Relaxed crystal structures

MgWO4·2H2O (P21/c), relaxed in r2SCAN:
{"group": "P2_1/n", "cell": {"a": 5.637, "b": 10.577, "c": 9.257, "beta": 93.04}, "sites": [["Mg", "4e", 0.4184, 0.3052, 0.3006], ["W", "4e", 0.9161, 0.1287, 0.1802], ["O", "4e", 0.2108, 0.1493, 0.2544], ["O", "4e", 0.8695, 0.2139, 0.0159], ["O", "4e", 0.7138, 0.1889, 0.3044], ["O", "4e", 0.8667, 0.9641, 0.1514], ["O", "4e", 0.1046, 0.413, 0.2691], ["O", "4e", 0.458, 0.3469, 0.0822], ["H", "4e", 0.1356, 0.5011, 0.2437], ["H", "4e", 0.952, 0.4138, 0.3136], ["H", "4e", 0.3352, 0.3364, 1.0054], ["H", "4e", 0.6044, 0.318, 0.0412]]}

Cs3WO4F (I4/mcm), relaxed in r2SCAN:
{"group": "I4/mcm", "cell": {"a": 8.076, "c": 12.91}, "sites": [["Cs", "4a", 0, 0, 0.25], ["Cs", "8h", 0.1884, 0.6884, 0], ["W", "4b", 0, 0.5, 0.25], ["F", "4c", 0, 0, 0], ["O", "16l", 0.1265, 0.6265, 0.6692]]}

Rb3WO4F (I4/mcm), relaxed in r2SCAN:
{"group": "I4/mcm", "cell": {"a": 7.637, "c": 12.443}, "sites": [["Rb", "4a", 0, 0, 0.25], ["Rb", "8h", 0.1869, 0.6869, 0], ["W", "4b", 0, 0.5, 0.25], ["F", "4c", 0, 0, 0], ["O", "16l", 0.1331, 0.6331, 0.6656]]}

Rb3WO4F (I4/mcm), relaxed in PBEsol:
{"group": "I4/mcm", "cell": {"a": 7.607, "c": 12.397}, "sites": [["Rb", "4a", 0, 0, 0.25], ["Rb", "8h", 0.1882, 0.6882, 0], ["W", "4b", 0, 0.5, 0.25], ["F", "4c", 0, 0, 0], ["O", "16l", 0.1339, 0.6339, 0.6651]]}

Rb3WO4F (Imma), relaxed in r2SCAN:
{"group": "Imma", "cell": {"a": 8.252, "b": 11.047, "c": 8.938}, "sites": [["Rb", "4e", 0, 0.25, 0.0449], ["Rb", "8g", 0.25, 0.5358, 0.25], ["W", "4e", 0, 0.25, 0.4612], ["O", "8h", 0, 0.1204, 0.3432], ["O", "8i", 0.1771, 0.25, 0.5752], ["F", "4a", 0, 0, 0]]}

Rb3WO4F (P63mc), relaxed in r2SCAN:
{"group": "P6_3mc", "cell": {"a": 8.16, "c": 6.523}, "sites": [["F", "2a", 0, 0, 0], ["Rb", "6c", 0.1671, 0.8329, 0.2485], ["W", "2b", "1/3", "2/3", 0.7044], ["O", "2b", "1/3", "2/3", 0.9767], ["O", "6c", 0.4508, 0.5492, 0.6051]]}
